Relaxed surfaces of AlFe2Pt3 (C2/m)

Miller indices refer to the conventional cell with roughly a = 8.2 Å, b = 3.9 Å, c = 5.3 Å, beta = 104.5°. A slab's termination, or an adsorbate's site, needn't be the most stable one. Unless it was free, the lattice is the bulk crystal's, which may come from another functional.

A (11-2) slab (4 Al, 8 Fe and 12 Pt atoms, net moment 27.5 μB), relaxed in RPBE:
24
Lattice="4.6441 0 0 0.0861 8.4083 0 0 0 21.063" pbc="T T F"
Al 3.346 2.748 7.135
Fe 3.401 5.678 7.084
Fe 3.403 8.27 7.083
Pt 1.015 1.364 7.212
Pt 1.093 4.177 7.289
Pt 1.105 6.976 7.323
Pt 3.55 4.161 9.311
Pt 3.575 1.338 9.366
Al 1.32 5.561 9.446
Pt 3.672 6.96 9.417
Fe 1.28 0.078 9.45
Fe 1.236 2.673 9.515
Fe 4.274 2.817 11.548
Fe 4.23 5.412 11.613
Pt 1.924 6.938 11.646
Al 4.276 8.338 11.617
Pt 1.935 4.152 11.697
Pt 1.96 1.329 11.752
Pt 4.491 6.922 13.74
Pt 4.417 1.313 13.774
Al 2.164 2.742 13.928
Pt 4.495 4.126 13.851
Fe 2.193 5.629 13.98
Fe 2.195 8.22 13.979

A (11-2) slab with O added as an adsorbate (8 Al, 16 Fe, 1 O and 24 Pt atoms, net moment 55.3 μB), relaxed in RPBE with the first 24 atoms held:
49
Lattice="-9.2882 0 0 4.5581 -8.4083 0 0 0 21.063" pbc="T T F"
Fe -5.973 -2.73 5.834
Fe -1.329 -2.73 5.834
Fe -5.971 -0.139 5.833
Fe -1.327 -0.139 5.833
Al -6.029 -5.66 5.885
Al -1.384 -5.66 5.885
Pt -3.715 -7.045 5.962
Pt 0.929 -7.045 5.962
Pt -3.638 -4.232 6.039
Pt 1.007 -4.232 6.039
Pt -8.269 -1.432 6.073
Pt -3.625 -1.432 6.073
Pt -1.155 -7.071 8.116
Pt 3.489 -7.071 8.116
Pt -5.825 -4.247 8.061
Pt -1.181 -4.247 8.061
Fe -3.451 -8.33 8.2
Fe 1.194 -8.33 8.2
Al -3.41 -2.848 8.196
Al 1.234 -2.848 8.196
Pt -5.702 -1.448 8.167
Pt -1.058 -1.448 8.167
Fe -3.494 -5.735 8.265
Fe 1.15 -5.735 8.265
Fe -5.101 -5.586 10.308
Fe -0.448 -5.594 10.283
Fe -0.49 -3.001 10.348
Pt -2.785 -4.249 10.424
Fe -5.14 -2.972 10.365
Pt -7.466 -1.47 10.369
Pt -2.75 -1.449 10.445
Al -5.088 -0.092 10.356
Al -0.46 -0.04 10.369
Pt -2.784 -7.08 10.496
Pt 1.882 -7.056 10.513
Pt 1.865 -4.261 10.464
Pt -0.194 -1.497 12.448
Pt -0.331 -7.108 12.478
Pt -4.764 -1.483 12.503
Pt -4.663 -7.079 12.555
Pt -4.774 -4.262 12.578
Pt -0.168 -4.287 12.592
Al -2.459 -5.65 12.668
Fe -7.081 -2.774 12.699
Fe -2.457 -2.837 12.722
Fe -7.074 -0.261 12.715
Al 2.106 -5.61 12.773
Fe -2.456 -0.062 12.793
O 2.752 -6.98 13.782

A (11-2) slab with O added as an adsorbate (8 Al, 16 Fe, 1 O and 24 Pt atoms, net moment 55.4 μB), relaxed in RPBE with the first 24 atoms held:
49
Lattice="-9.2882 0 0 4.5581 -8.4083 0 0 0 21.063" pbc="T T F"
Fe -5.973 -2.73 5.834
Fe -1.329 -2.73 5.834
Fe -5.971 -0.139 5.833
Fe -1.327 -0.139 5.833
Al -6.029 -5.66 5.885
Al -1.384 -5.66 5.885
Pt -3.715 -7.045 5.962
Pt 0.929 -7.045 5.962
Pt -3.638 -4.232 6.039
Pt 1.007 -4.232 6.039
Pt -8.269 -1.432 6.073
Pt -3.625 -1.432 6.073
Pt -1.155 -7.071 8.116
Pt 3.489 -7.071 8.116
Pt -5.825 -4.247 8.061
Pt -1.181 -4.247 8.061
Fe -3.451 -8.33 8.2
Fe 1.194 -8.33 8.2
Al -3.41 -2.848 8.196
Al 1.234 -2.848 8.196
Pt -5.702 -1.448 8.167
Pt -1.058 -1.448 8.167
Fe -3.494 -5.735 8.265
Fe 1.15 -5.735 8.265
Fe -5.083 -5.597 10.282
Fe -0.434 -5.584 10.282
Pt -2.781 -4.258 10.42
Pt 1.867 -4.258 10.449
Fe -5.142 -2.999 10.372
Fe -0.492 -2.974 10.367
Pt -7.412 -1.469 10.421
Pt -2.853 -1.468 10.39
Al -5.099 -0.078 10.377
Al -0.44 -0.093 10.363
Pt -2.734 -7.077 10.508
Pt 1.909 -7.082 10.49
Pt -4.856 -7.112 12.513
Pt -0.193 -7.069 12.5
Pt -4.663 -1.498 12.512
Pt -0.124 -1.486 12.486
Pt -4.732 -4.329 12.579
Pt -0.108 -4.282 12.588
Al 2.202 -5.698 12.669
Al -2.43 -5.637 12.665
Fe -2.369 -2.807 12.681
Fe -2.383 -0.179 12.704
Fe -7.081 -2.894 12.762
Fe -7.084 -0.079 12.785
O -6.356 -1.495 13.823

A (11-2) slab with O added as an adsorbate (8 Al, 16 Fe, 1 O and 24 Pt atoms, net moment 55.5 μB), relaxed in RPBE with the first 24 atoms held:
49
Lattice="-9.2882 0 0 4.5581 -8.4083 0 0 0 21.063" pbc="T T F"
Fe -5.973 -2.73 5.834
Fe -1.329 -2.73 5.834
Fe -5.971 -0.139 5.833
Fe -1.327 -0.139 5.833
Al -6.029 -5.66 5.885
Al -1.384 -5.66 5.885
Pt -3.715 -7.045 5.962
Pt 0.929 -7.045 5.962
Pt -3.638 -4.232 6.039
Pt 1.007 -4.232 6.039
Pt -8.269 -1.432 6.073
Pt -3.625 -1.432 6.073
Pt -1.155 -7.071 8.116
Pt 3.489 -7.071 8.116
Pt -5.825 -4.247 8.061
Pt -1.181 -4.247 8.061
Fe -3.451 -8.33 8.2
Fe 1.194 -8.33 8.2
Al -3.41 -2.848 8.196
Al 1.234 -2.848 8.196
Pt -5.702 -1.448 8.167
Pt -1.058 -1.448 8.167
Fe -3.494 -5.735 8.265
Fe 1.15 -5.735 8.265
Fe -5.1 -5.604 10.274
Fe -0.45 -5.6 10.29
Fe -5.144 -2.987 10.338
Fe -0.485 -3.004 10.331
Al -0.465 -0.063 10.33
Pt -2.805 -4.248 10.438
Pt -7.466 -1.481 10.394
Al -5.073 -0.067 10.372
Pt -2.731 -7.087 10.513
Pt 1.844 -7.068 10.512
Pt 1.845 -4.276 10.514
Pt -2.796 -1.459 10.455
Pt -0.438 -1.474 12.449
Pt -5.002 -7.099 12.469
Pt -5.031 -1.503 12.474
Pt -0.663 -7.085 12.566
Pt -5.048 -4.278 12.583
Pt -0.452 -4.258 12.565
Al -2.796 -5.648 12.681
Fe -7.372 -0.245 12.734
Al 1.994 -5.655 12.793
Fe -7.376 -2.777 12.754
Fe -2.723 -2.817 12.752
Fe -2.703 -0.065 12.817
O 1.227 -6.963 13.795

A (11-2) slab (8 Al, 16 Fe and 24 Pt atoms, net moment 55.2 μB), relaxed in RPBE with the first 24 atoms held:
48
Lattice="-9.2882 0 0 4.5581 -8.4083 0 0 0 21.063" pbc="T T F"
Fe -5.973 -2.73 5.834
Fe -1.329 -2.73 5.834
Fe -5.971 -0.139 5.833
Fe -1.327 -0.139 5.833
Al -6.029 -5.66 5.885
Al -1.384 -5.66 5.885
Pt -3.715 -7.045 5.962
Pt 0.929 -7.045 5.962
Pt -3.638 -4.232 6.039
Pt 1.007 -4.232 6.039
Pt -8.269 -1.432 6.073
Pt -3.625 -1.432 6.073
Pt -1.155 -7.071 8.116
Pt 3.489 -7.071 8.116
Pt -5.825 -4.247 8.061
Pt -1.181 -4.247 8.061
Fe -3.451 -8.33 8.2
Fe 1.194 -8.33 8.2
Al -3.41 -2.848 8.196
Al 1.234 -2.848 8.196
Pt -5.702 -1.448 8.167
Pt -1.058 -1.448 8.167
Fe -3.494 -5.735 8.265
Fe 1.15 -5.735 8.265
Fe -5.094 -5.589 10.3
Fe -0.449 -5.591 10.301
Pt -2.786 -4.256 10.447
Pt 1.857 -4.258 10.45
Fe -5.136 -2.996 10.364
Fe -0.492 -2.993 10.364
Pt -7.442 -1.471 10.399
Pt -2.798 -1.47 10.398
Al -5.09 -0.072 10.368
Al -0.444 -0.073 10.369
Pt -2.758 -7.079 10.505
Pt 1.886 -7.08 10.504
Pt -4.947 -7.096 12.526
Pt -0.301 -7.095 12.527
Pt -4.877 -1.485 12.491
Pt -0.226 -1.485 12.492
Pt -4.865 -4.281 12.602
Pt -0.224 -4.281 12.6
Al -2.554 -5.662 12.678
Al 2.088 -5.668 12.68
Fe -7.17 -2.788 12.729
Fe -2.526 -2.778 12.73
Fe -7.169 -0.182 12.728
Fe -2.525 -0.195 12.727
